Relaxed crystal structures

Rb2NaVOF5 (I4mm), relaxed in r2SCAN+U:
{"group": "I4mm", "cell": {"a": 5.979, "c": 8.345}, "sites": [["Rb", "4b", 0, 0.5, 0], ["Na", "2a", 0, 0, 0.2514], ["V", "2a", 0, 0, 0.7664], ["O", "2a", 0, 0, 0.963], ["F", "2a", 0, 0, 0.5234], ["F", "8c", 0.2291, 0.2291, 0.7426]]}

Cs3VF8 (Cm), relaxed in r2SCAN+U:
{"group": "Cm", "cell": {"a": 8.939, "b": 9.37, "c": 5.76, "beta": 93.27}, "sites": [["Cs", "4b", 0.25, 0.2656, 0], ["Cs", "2a", 0.0132, 0, 0.4942], ["V", "2a", 0.4867, 0, 0.4485], ["F", "2a", -0.0195, 0, -0.0125], ["F", "2a", 0.5702, 0, 0.7379], ["F", "2a", 0.4047, 0, 0.1565], ["F", "2a", 0.6844, 0, 0.3472], ["F", "4b", 0.5417, 0.1908, 0.3935], ["F", "4b", 0.3329, 0.1189, 0.5463]]}

LiV4OF11 (P1), relaxed in r2SCAN+U:
{"group": "P1", "cell": {"a": 5.079, "b": 5.401, "c": 8.73, "alpha": 73.52, "beta": 89.99, "gamma": 62.73}, "sites": [["Li", "1a", 0.0048, -0.0218, -0.0003], ["V", "1a", 0.06, 0.8918, 0.3362], ["V", "1a", 0.2963, 0.3503, 0.1008], ["V", "1a", 0.5533, 0.8762, 0.8369], ["V", "1a", 0.8044, 0.386, 0.5864], ["F", "1a", 0.0629, 0.1161, 0.4751], ["O", "1a", 0.1207, 0.1224, 0.157], ["F", "1a", 0.5711, 0.1141, 0.965], ["F", "1a", 0.9934, 0.6443, 0.9071], ["F", "1a", 0.9942, 0.6233, 0.5268], ["F", "1a", 0.0452, 0.6482, 0.2077], ["F", "1a", 0.1035, 0.1346, 0.7861], ["F", "1a", 0.4618, 0.6465, 0.0189], ["F", "1a", 0.5017, 0.6199, 0.4059], ["F", "1a", 0.5553, 0.6344, 0.7164], ["F", "1a", 0.6196, 0.134, 0.6586], ["F", "1a", 0.6176, 0.1389, 0.2777]]}
